Relaxed structures: I-42d CuBSe2(101) on Pm-3m KZnF3(110)

3 cells of CuBSe2(101) on 4 of KZnF3(110), with [13-1] along [1-12]; the film is strained by +3.8% and +2.0% in the plane and −2.0% along its normal. The learned potential PET-MAD placed the film on the substrate, for up to three pairs of terminations. DFT then relaxed up to 6 Å on each side of the interface, with the rest of the substrate held and the rest of the film rigid, and the same atoms of each slab alone.

The interface (24 B, 24 Cu, 84 F, 28 K, 48 Se and 28 Zn atoms), relaxed in r2SCAN+rVV10:
236
Lattice="8.0688 5.7055 0 -8.0688 5.7055 0 0 0 51.2" pbc="T T F"
F -6.051 4.292 6.803
F -2.017 4.292 6.803
F 2.018 4.292 6.803
F 6.052 4.292 6.803
K -4.035 5.515 7.88
K -0.001 5.515 7.88
K 4.034 5.515 7.88
K -0.001 11.221 7.88
F -0.003 2.564 7.962
Zn -2.019 2.871 8.02
Zn 2.015 2.871 8.02
F -4.037 8.27 7.962
F -0.003 8.27 7.962
F 4.032 8.27 7.962
Zn -2.019 8.576 8.02
Zn 2.015 8.576 8.02
F -6.052 6.984 9.214
F -2.017 6.984 9.214
F 2.017 6.984 9.214
F 6.052 6.984 9.214
F -2.02 4.135 9.562
F 2.014 4.135 9.562
F -2.02 9.84 9.562
F 2.014 9.84 9.562
F 0 0.022 10.809
K 0 2.811 10.835
Zn -6.052 5.703 10.805
F -4.034 5.727 10.809
Zn -2.018 5.703 10.805
F 0 5.727 10.809
Zn 2.017 5.703 10.805
F 4.035 5.727 10.809
Zn 6.051 5.703 10.805
K -4.035 8.517 10.835
K 0 8.517 10.835
K 4.034 8.517 10.835
F -2.017 1.426 12.24
F 2.017 1.426 12.24
F -6.052 4.279 12.24
F -2.017 4.279 12.24
F 2.017 4.279 12.24
F 6.052 4.279 12.24
F -2.017 7.132 12.24
F 2.017 7.132 12.24
K 0 0 13.666
F -4.034 2.853 13.666
Zn -2.017 2.853 13.666
F 0 2.853 13.666
Zn 2.017 2.853 13.666
F 4.034 2.853 13.666
K -4.034 5.705 13.666
K 0 5.705 13.666
K 4.034 5.705 13.666
Zn -2.017 8.558 13.666
F 0 8.558 13.666
Zn 2.017 8.558 13.666
F -2.017 1.426 15.093
F 2.017 1.426 15.093
F -6.052 4.279 15.093
F -2.017 4.279 15.093
F 2.017 4.279 15.093
F 6.052 4.279 15.093
F -2.017 7.132 15.093
F 2.017 7.132 15.093
F 0 0 16.519
K -4.034 2.853 16.519
K 0 2.853 16.519
K 4.034 2.853 16.519
Zn -6.052 5.705 16.519
F -4.034 5.705 16.519
Zn -2.017 5.705 16.519
F 0 5.705 16.519
Zn 2.017 5.705 16.519
F 4.034 5.705 16.519
Zn 6.052 5.705 16.519
K 0 8.558 16.519
F -2.017 1.426 17.946
F 2.017 1.426 17.946
F -6.052 4.279 17.946
F -2.017 4.279 17.946
F 2.017 4.279 17.946
F 6.052 4.279 17.946
F -2.017 7.132 17.946
F 2.017 7.132 17.946
K 0 0 19.372
F -4.034 2.853 19.372
Zn -2.017 2.853 19.372
F 0 2.853 19.372
Zn 2.017 2.853 19.372
F 4.034 2.853 19.372
K -4.034 5.705 19.372
K 0 5.705 19.372
K 4.034 5.705 19.372
Zn -2.017 8.558 19.372
F 0 8.558 19.372
Zn 2.017 8.558 19.372
F -2.017 1.426 20.798
F 2.017 1.426 20.798
F -6.052 4.279 20.798
F -2.017 4.279 20.798
F 2.017 4.279 20.798
F 6.052 4.279 20.798
F -2.017 7.132 20.798
F 2.017 7.132 20.798
K 4.049 8.536 22.136
K -0.019 8.561 22.122
F 0.001 0.046 22.231
K 0.023 2.821 22.236
Zn 2.027 5.647 22.23
Zn -6.048 5.743 22.236
F -4.037 5.739 22.208
Zn -2.024 5.712 22.233
F 0.004 5.728 22.212
F 4.036 5.702 22.192
Zn 6.048 5.681 22.239
K -4.041 8.515 22.269
F -1.987 4.149 23.477
F -2.071 9.847 23.537
F 2.022 9.901 23.455
F 2.049 4.118 23.62
F 2.072 6.909 23.775
F -2.109 7.006 23.826
F 6.051 6.984 23.797
F -6.005 7.064 23.858
F 0.033 8.361 24.727
F 4.011 8.477 24.819
K -0.03 5.532 24.919
Zn 2.023 8.511 24.874
Zn -2.079 2.855 25.018
K 4.043 5.474 25.028
K 0.037 11.343 25.036
F -0.047 2.715 25.071
K -4.085 5.569 25.062
Zn -1.907 8.561 25.143
Zn 1.967 2.886 25.32
F -3.959 8.415 25.337
F -2.06 4.436 26.179
F 1.903 9.873 26.185
F -1.816 10.125 26.255
F 1.91 4.557 26.355
Se -6.141 6.985 27.536
Cu -1.733 2.97 27.593
Se -0.645 7.129 27.591
Cu -4.178 8.084 27.631
Cu 1.1 8.526 27.565
Se 4.782 7.048 27.66
Cu 1.088 5.532 28.224
Cu 6.363 5.429 28.39
Cu -4.452 5.646 28.627
Se -0.079 3.528 29.064
Se -2.805 9.135 29.081
Se 2.639 9.198 29.133
B 1.174 1.854 29.394
B -1.41 7.55 29.44
B 3.976 7.532 29.466
Se -7.986 5.754 29.901
Se -2.529 5.78 29.943
Se 2.795 5.772 29.9
B 3.837 4.026 30.532
B -1.489 4.028 30.552
B 1.188 9.744 30.55
Se 2.51 2.405 30.919
Se -2.8 2.413 30.983
Se -0.122 8.128 30.961
Cu -4.199 6.246 31.592
Cu 1.201 6.237 31.61
Cu 6.569 6.213 31.62
Se 4.957 4.533 32.226
Se -5.787 4.554 32.246
Se -0.392 4.551 32.245
Cu 1.133 2.813 32.838
Cu -1.556 8.518 32.838
Cu 3.823 8.518 32.838
Se -0.16 0.922 33.559
Se -2.849 6.628 33.559
Se 2.53 6.628 33.559
B -6.888 5.012 33.942
B -1.508 5.012 33.942
B 3.871 5.012 33.942
Se -2.578 3.253 34.501
Se 2.802 3.253 34.501
Se 0.112 8.959 34.501
B -1.508 1.496 35.065
B -4.198 7.201 35.065
B 1.181 7.201 35.065
Se -5.539 5.585 35.448
Se -0.16 5.585 35.448
Se 5.219 5.585 35.448
Cu -4.239 3.693 36.167
Cu 1.14 3.693 36.167
Cu -1.549 9.398 36.167
Se -0.396 1.942 36.771
Se -3.086 7.647 36.771
Se 2.294 7.647 36.771
Cu -6.936 5.891 37.374
Cu -1.556 5.891 37.374
Cu 3.823 5.891 37.374
Se -2.849 4.001 38.095
Se 2.53 4.001 38.095
Se -0.16 9.707 38.095
B -1.508 2.385 38.478
B -4.198 8.091 38.478
B 1.181 8.091 38.478
Se -5.267 6.332 39.036
Se 0.112 6.332 39.036
Se 5.491 6.332 39.036
B -4.189 4.578 39.588
B 1.19 4.578 39.588
B -1.5 10.284 39.588
Se -0.161 2.991 39.987
Se -2.851 8.696 39.987
Se 2.528 8.696 39.987
Cu 1.148 1.132 40.74
Cu -1.542 6.837 40.74
Cu 3.837 6.837 40.74
Se -3.08 5.049 41.275
Se 2.3 5.049 41.275
Se -0.39 10.755 41.275
Cu -1.485 3.398 41.946
Cu 3.894 3.398 41.946
Cu 1.205 9.103 41.946
Se -5.46 7.204 42.603
Se -0.081 7.204 42.603
Se 5.298 7.204 42.603
B -4.155 5.409 42.999
B 1.225 5.409 42.999
B 6.604 5.409 42.999
B 0.888 1.895 43.47
B -1.802 7.601 43.47
B 3.578 7.601 43.47
Se -5.253 3.763 43.712
Se 0.127 3.763 43.712
Se -2.563 9.469 43.712
Se -0.136 0.435 44.377
Se -2.826 6.14 44.377
Se 2.553 6.14 44.377

The strained slab of I-42d CuBSe2(101) alone (24 B, 24 Cu and 48 Se atoms), relaxed in r2SCAN+rVV10:
96
Lattice="8.0688 5.7055 0 -8.0688 5.7055 0 0 0 30.24" pbc="T T F"
Se -6.134 6.96 6.7
Se -0.754 6.96 6.699
Se 4.625 6.96 6.699
Cu -1.56 2.382 6.963
Cu -4.25 8.088 6.965
Cu 1.129 8.088 6.963
Cu -4.476 5.622 7.782
Cu 0.903 5.623 7.781
Cu 6.282 5.623 7.781
Se -0.065 3.447 8.236
Se -2.755 9.152 8.238
Se 2.624 9.152 8.237
B 1.271 1.782 8.562
B -1.419 7.487 8.561
B 3.961 7.487 8.56
Se -7.944 5.741 9.123
Se -2.564 5.74 9.124
Se 2.815 5.742 9.123
B -1.508 3.993 9.707
B 3.87 3.994 9.708
B 1.181 9.699 9.708
Se -2.825 2.381 10.111
Se 2.555 2.381 10.111
Se -0.135 8.087 10.111
Cu -4.206 6.196 10.782
Cu 1.173 6.196 10.782
Cu 6.552 6.197 10.782
Se -5.778 4.493 11.406
Se -0.399 4.493 11.406
Se 4.981 4.493 11.406
Cu 1.139 2.764 12.005
Cu -1.55 8.469 12.005
Cu 3.829 8.469 12.005
Se -0.154 0.873 12.726
Se -2.843 6.579 12.726
Se 2.536 6.579 12.726
B -6.881 4.963 13.109
B -1.502 4.963 13.109
B 3.877 4.963 13.109
Se -2.571 3.204 13.667
Se 2.808 3.204 13.667
Se 0.118 8.91 13.667
B -1.502 1.447 14.231
B -4.192 7.152 14.231
B 1.187 7.152 14.231
Se -5.533 5.536 14.614
Se -0.154 5.536 14.614
Se 5.225 5.536 14.614
Cu -4.233 3.644 15.333
Cu 1.146 3.644 15.333
Cu -1.543 9.349 15.333
Se -0.39 1.892 15.938
Se -3.08 7.598 15.938
Se 2.3 7.598 15.938
Cu -6.929 5.842 16.541
Cu -1.55 5.842 16.541
Cu 3.829 5.842 16.541
Se -2.843 3.952 17.262
Se 2.536 3.952 17.262
Se -0.154 9.658 17.262
B -1.502 2.336 17.644
B -4.192 8.042 17.644
B 1.187 8.042 17.644
Se -5.261 6.283 18.203
Se 0.118 6.283 18.203
Se 5.497 6.283 18.203
B -4.183 4.529 18.755
B 1.196 4.529 18.755
B -1.494 10.235 18.755
Se -0.155 2.942 19.154
Se -2.845 8.647 19.154
Se 2.535 8.647 19.154
Cu 1.154 1.083 19.906
Cu -1.536 6.788 19.906
Cu 3.844 6.788 19.906
Se -3.074 5 20.441
Se 2.306 5 20.441
Se -0.384 10.706 20.441
Cu -1.479 3.349 21.113
Cu 3.901 3.349 21.113
Cu 1.211 9.054 21.113
Se -5.454 7.155 21.77
Se -0.075 7.155 21.77
Se 5.304 7.155 21.77
B -4.149 5.36 22.166
B 1.231 5.36 22.166
B 6.61 5.36 22.166
B 0.894 1.846 22.636
B -1.796 7.552 22.636
B 3.584 7.552 22.636
Se -5.246 3.714 22.878
Se 0.133 3.714 22.878
Se -2.557 9.419 22.878
Se -0.13 0.386 23.544
Se -2.82 6.091 23.544
Se 2.559 6.091 23.544

The interface (24 B, 24 Cu, 84 F, 28 K, 48 Se and 28 Zn atoms), relaxed in r2SCAN+rVV10:
236
Lattice="8.0688 5.7055 0 -8.0688 5.7055 0 0 0 51.2" pbc="T T F"
F -6.051 4.292 6.605
F -2.017 4.292 6.605
F 2.018 4.292 6.605
F 6.052 4.292 6.605
K -4.035 5.515 7.682
K -0.001 5.515 7.682
K 4.034 5.515 7.682
K -0.001 11.221 7.682
F -0.003 2.564 7.763
Zn -2.019 2.871 7.821
Zn 2.015 2.871 7.821
F -4.037 8.27 7.763
F -0.003 8.27 7.763
F 4.032 8.27 7.763
Zn -2.019 8.576 7.821
Zn 2.015 8.576 7.821
F -6.052 6.984 9.016
F -2.017 6.984 9.016
F 2.017 6.984 9.016
F 6.052 6.984 9.016
F -2.02 4.135 9.364
F 2.014 4.135 9.364
F -2.02 9.84 9.364
F 2.014 9.84 9.364
F 0 0.022 10.611
K 0 2.811 10.637
Zn -6.052 5.703 10.607
F -4.034 5.727 10.611
Zn -2.018 5.703 10.607
F 0 5.727 10.611
Zn 2.017 5.703 10.607
F 4.035 5.727 10.611
Zn 6.051 5.703 10.607
K -4.035 8.517 10.637
K 0 8.517 10.637
K 4.034 8.517 10.637
F -2.017 1.426 12.042
F 2.017 1.426 12.042
F -6.052 4.279 12.042
F -2.017 4.279 12.042
F 2.017 4.279 12.042
F 6.052 4.279 12.042
F -2.017 7.132 12.042
F 2.017 7.132 12.042
K 0 0 13.468
F -4.034 2.853 13.468
Zn -2.017 2.853 13.468
F 0 2.853 13.468
Zn 2.017 2.853 13.468
F 4.034 2.853 13.468
K -4.034 5.705 13.468
K 0 5.705 13.468
K 4.034 5.705 13.468
Zn -2.017 8.558 13.468
F 0 8.558 13.468
Zn 2.017 8.558 13.468
F -2.017 1.426 14.895
F 2.017 1.426 14.895
F -6.052 4.279 14.895
F -2.017 4.279 14.895
F 2.017 4.279 14.895
F 6.052 4.279 14.895
F -2.017 7.132 14.895
F 2.017 7.132 14.895
F 0 0 16.321
K -4.034 2.853 16.321
K 0 2.853 16.321
K 4.034 2.853 16.321
Zn -6.052 5.705 16.321
F -4.034 5.705 16.321
Zn -2.017 5.705 16.321
F 0 5.705 16.321
Zn 2.017 5.705 16.321
F 4.034 5.705 16.321
Zn 6.052 5.705 16.321
K 0 8.558 16.321
F -2.017 1.426 17.747
F 2.017 1.426 17.747
F -6.052 4.279 17.747
F -2.017 4.279 17.747
F 2.017 4.279 17.747
F 6.052 4.279 17.747
F -2.017 7.132 17.747
F 2.017 7.132 17.747
K 0 0 19.174
F -4.034 2.853 19.174
Zn -2.017 2.853 19.174
F 0 2.853 19.174
Zn 2.017 2.853 19.174
F 4.034 2.853 19.174
K -4.034 5.705 19.174
K 0 5.705 19.174
K 4.034 5.705 19.174
Zn -2.017 8.558 19.174
F 0 8.558 19.174
Zn 2.017 8.558 19.174
F -2.017 1.426 20.6
F 2.017 1.426 20.6
F -6.052 4.279 20.6
F -2.017 4.279 20.6
F 2.017 4.279 20.6
F 6.052 4.279 20.6
F -2.017 7.132 20.6
F 2.017 7.132 20.6
K -0.004 2.851 21.997
Zn -6.052 5.689 22.043
F -4.047 5.742 22.005
Zn -2.024 5.666 22.016
F 0 5.736 22.02
Zn 2.013 5.716 22.034
F 4.046 5.72 22.045
K -4.047 8.547 21.96
K 0.008 8.527 21.979
K 4.03 8.52 22.025
F -0.006 0.069 22.056
Zn 6.05 5.73 22.059
F 2.003 9.776 23.199
F -2.051 4.104 23.258
F 2.023 4.181 23.29
F -1.926 9.992 23.488
F -5.988 7.019 23.642
F -2.047 6.955 23.554
F 1.991 6.99 23.644
F 6.001 7.005 23.676
F 0.015 2.701 24.721
F -3.936 8.603 24.68
Zn 2.04 2.898 24.817
K -4.042 5.572 24.848
F -0.079 8.334 24.801
Zn -2.008 8.49 24.754
Zn -2.03 2.899 24.907
K 0.008 5.539 24.935
K 8.043 5.694 24.893
F 4.003 8.324 24.934
Zn 1.982 8.577 24.874
K 3.909 5.646 24.986
F -6.123 4.522 25.742
F -2.094 4.464 25.926
F 1.989 4.252 26.091
F -1.69 9.324 26.69
Se -0.859 1.952 27.648
Se -3.655 7.579 27.586
Se 1.892 7.641 27.683
B -2.311 9.14 27.972
Se -0.585 5.314 28.343
Se 4.747 5.318 28.314
Se -5.998 5.298 28.438
B 0.189 3.443 28.556
B 2.863 9.15 28.601
B 5.849 6.93 29.015
B -4.876 6.934 29.082
B 0.454 7 29.051
Se -3.463 3.025 29.407
Se 1.898 3.025 29.421
Se -0.898 8.638 29.433
Cu -2.191 4.916 30.087
Cu 3.186 4.933 30.081
Cu 0.406 10.523 30.098
Se -1.13 0.848 30.74
Se -3.795 6.572 30.781
Se 1.569 6.581 30.753
Cu 0.431 2.648 31.242
Cu 3.138 8.366 31.239
Cu -2.283 8.331 31.346
Se -6.282 4.498 32.049
Se 4.484 4.501 32.041
Se -0.885 4.505 32.051
B -4.927 6.092 32.444
B 0.464 6.112 32.442
B 5.835 6.094 32.435
Se 2.063 2.144 32.994
Se -0.627 7.849 32.994
Se 4.752 7.849 32.994
B -2.248 3.901 33.558
B 3.132 3.901 33.558
B 0.442 9.607 33.558
Se -3.589 5.517 33.941
Se 1.791 5.517 33.941
Se 7.17 5.517 33.941
Cu 0.401 1.704 34.66
Cu -2.288 7.41 34.66
Cu 3.091 7.41 34.66
Se -1.135 3.455 35.264
Se 4.244 3.455 35.264
Se 1.555 9.161 35.264
Cu -4.985 5.211 35.867
Cu 0.394 5.211 35.867
Cu 5.774 5.211 35.867
Se 1.791 1.396 36.588
Se -0.899 7.101 36.588
Se 4.481 7.101 36.588
B -2.247 3.012 36.971
B 3.132 3.012 36.971
B 0.442 8.717 36.971
Se -3.317 4.77 37.529
Se 2.063 4.77 37.529
Se -0.627 10.476 37.529
B 0.442 0.822 38.093
B -2.248 6.528 38.093
B 3.132 6.528 38.093
Se -0.899 2.439 38.477
Se -3.589 8.144 38.477
Se 1.791 8.144 38.477
Cu -4.978 4.331 39.196
Cu 0.401 4.331 39.196
Cu 5.78 4.331 39.196
Se -6.521 6.051 39.793
Se -1.142 6.051 39.793
Se 4.237 6.051 39.793
Cu -2.279 2.063 40.402
Cu -4.968 7.768 40.402
Cu 0.411 7.768 40.402
Se -3.572 3.945 41.095
Se 1.807 3.945 41.095
Se -0.883 9.65 41.095
B -7.628 5.557 41.494
B -2.249 5.557 41.494
B 3.13 5.557 41.494
Se -0.629 1.602 42.052
Se -3.318 7.308 42.052
Se 2.061 7.308 42.052
B 0.511 3.337 42.644
B -2.179 9.043 42.644
B 3.201 9.043 42.644
Se -6.197 5.022 42.971
Se -0.817 5.022 42.971
Se 4.562 5.022 42.971
Cu -5.229 7.192 43.409
Cu 0.15 7.192 43.409
Cu 5.529 7.192 43.409
Cu -2.313 3.938 44.224
Cu 3.067 3.938 44.224
Cu 0.377 9.644 44.224
Se 1.19 2.807 44.503
Se -1.5 8.513 44.503
Se 3.879 8.513 44.503

The strained slab of I-42d CuBSe2(101) alone (24 B, 24 Cu and 48 Se atoms), relaxed in r2SCAN+rVV10:
96
Lattice="8.0688 5.7055 0 -8.0688 5.7055 0 0 0 30.24" pbc="T T F"
Se -0.871 1.949 6.713
Se -3.561 7.655 6.715
Se 1.817 7.654 6.715
Se -5.964 5.261 7.371
Se -0.586 5.261 7.37
Se 4.795 5.262 7.371
B 0.151 3.381 7.673
B -2.538 9.087 7.674
B 2.84 9.086 7.674
B -4.877 6.902 8.08
B 0.502 6.9 8.081
B 5.883 6.902 8.08
Se -3.474 2.987 8.461
Se 1.905 2.988 8.461
Se -0.784 8.693 8.461
Cu -2.2 4.888 9.121
Cu 3.179 4.889 9.12
Cu 0.49 10.594 9.121
Se -1.12 0.837 9.803
Se -3.809 6.543 9.803
Se 1.57 6.543 9.803
Cu 0.43 2.645 10.279
Cu -2.26 8.351 10.279
Cu 3.119 8.351 10.279
Se -6.272 4.491 11.09
Se -0.893 4.491 11.09
Se 4.487 4.491 11.09
B -4.92 6.082 11.484
B 0.459 6.082 11.483
B 5.838 6.082 11.484
Se 2.062 2.13 12.034
Se -0.627 7.836 12.034
Se 4.752 7.836 12.034
B -2.248 3.888 12.598
B 3.131 3.888 12.598
B 0.442 9.593 12.598
Se -3.589 5.504 12.981
Se 1.79 5.504 12.981
Se 7.17 5.504 12.981
Cu 0.401 1.691 13.7
Cu -2.289 7.396 13.7
Cu 3.091 7.396 13.7
Se -1.135 3.442 14.304
Se 4.244 3.442 14.304
Se 1.554 9.148 14.304
Cu -4.985 5.198 14.907
Cu 0.394 5.198 14.907
Cu 5.773 5.198 14.907
Se 1.791 1.382 15.628
Se -0.899 7.088 15.628
Se 4.48 7.088 15.628
B -2.248 2.998 16.011
B 3.132 2.998 16.011
B 0.442 8.704 16.011
Se -3.317 4.757 16.57
Se 2.062 4.757 16.57
Se -0.627 10.463 16.57
B 0.442 0.809 17.134
B -2.248 6.514 17.134
B 3.131 6.514 17.134
Se -0.899 2.425 17.517
Se -3.589 8.131 17.517
Se 1.79 8.131 17.517
Cu -4.978 4.317 18.236
Cu 0.401 4.317 18.236
Cu 5.78 4.317 18.236
Se -6.522 6.038 18.833
Se -1.143 6.038 18.833
Se 4.237 6.038 18.833
Cu -2.279 2.049 19.442
Cu -4.969 7.755 19.442
Cu 0.411 7.755 19.442
Se -3.572 3.932 20.135
Se 1.807 3.932 20.135
Se -0.883 9.637 20.135
B -7.629 5.543 20.534
B -2.249 5.543 20.534
B 3.13 5.543 20.534
Se -0.629 1.589 21.092
Se -3.318 7.295 21.092
Se 2.061 7.294 21.092
B 0.511 3.324 21.684
B -2.179 9.029 21.684
B 3.2 9.029 21.684
Se -6.197 5.008 22.011
Se -0.818 5.008 22.011
Se 4.562 5.008 22.011
Cu -5.23 7.179 22.449
Cu 0.149 7.179 22.449
Cu 5.529 7.179 22.449
Cu -2.313 3.925 23.264
Cu 3.066 3.925 23.264
Cu 0.377 9.631 23.264
Se 1.189 2.794 23.543
Se -1.5 8.499 23.543
Se 3.879 8.499 23.543
